Relaxed surfaces of NiV2O6 (C2/c)

Miller indices refer to the conventional cell with roughly a = 9.9 Å, b = 8.9 Å, c = 5.7 Å, beta = 111.0°. A slab's termination, or an adsorbate's site, needn't be the most stable one. Unless it was free, the lattice is the bulk crystal's, which may come from another functional.

A (100) slab (6 Ni, 36 O and 12 V atoms, net moment 12 μB), relaxed in r2SCAN+U:
54
Lattice="5.7418 0 0 0 8.8933 0 0 0 30.486" pbc="T T F"
O -0.001 4.015 7.25
O 2.87 4.878 7.25
O 3.611 2.25 7.556
O 0.74 6.643 7.556
V 4.097 3.724 7.849
V 1.226 5.17 7.849
O 4.117 3.965 9.594
O 1.246 4.929 9.594
Ni 2.47 3.849 10.71
Ni 5.341 5.044 10.71
O 0.646 3.642 11.746
O 3.517 5.251 11.746
O 4.79 0.137 11.84
O 1.919 8.756 11.84
O 3.13 2.372 11.917
O 0.259 6.521 11.917
V 3.28 0.819 12.442
V 0.409 8.074 12.442
V 0.64 3.601 13.431
V 3.511 5.293 13.431
O 0.711 2.056 13.97
O 4.913 4.387 14.002
O 2.042 4.507 14.002
O 3.582 6.837 13.97
O 3.244 0.707 14.132
O 0.373 8.186 14.132
Ni 1.435 0.696 15.243
Ni 4.306 8.198 15.243
O 5.369 0.707 16.354
O 2.498 8.186 16.354
O 2.16 2.056 16.516
O 3.699 4.387 16.484
O 0.829 4.507 16.484
O 5.031 6.837 16.516
V 2.231 3.601 17.055
V 5.101 5.293 17.055
V 5.333 0.819 18.044
V 2.462 8.074 18.044
O 3.823 0.137 18.646
O 5.483 2.372 18.569
O 2.612 6.521 18.569
O 0.952 8.756 18.646
O 2.225 3.642 18.74
O 5.096 5.251 18.74
Ni 0.401 3.849 19.776
Ni 3.272 5.044 19.776
O 4.496 3.965 20.892
O 1.625 4.929 20.892
V 4.515 3.724 22.637
V 1.644 5.17 22.637
O 5.002 2.25 22.93
O 2.131 6.643 22.93
O 2.871 4.015 23.236
O 0.001 4.878 23.236
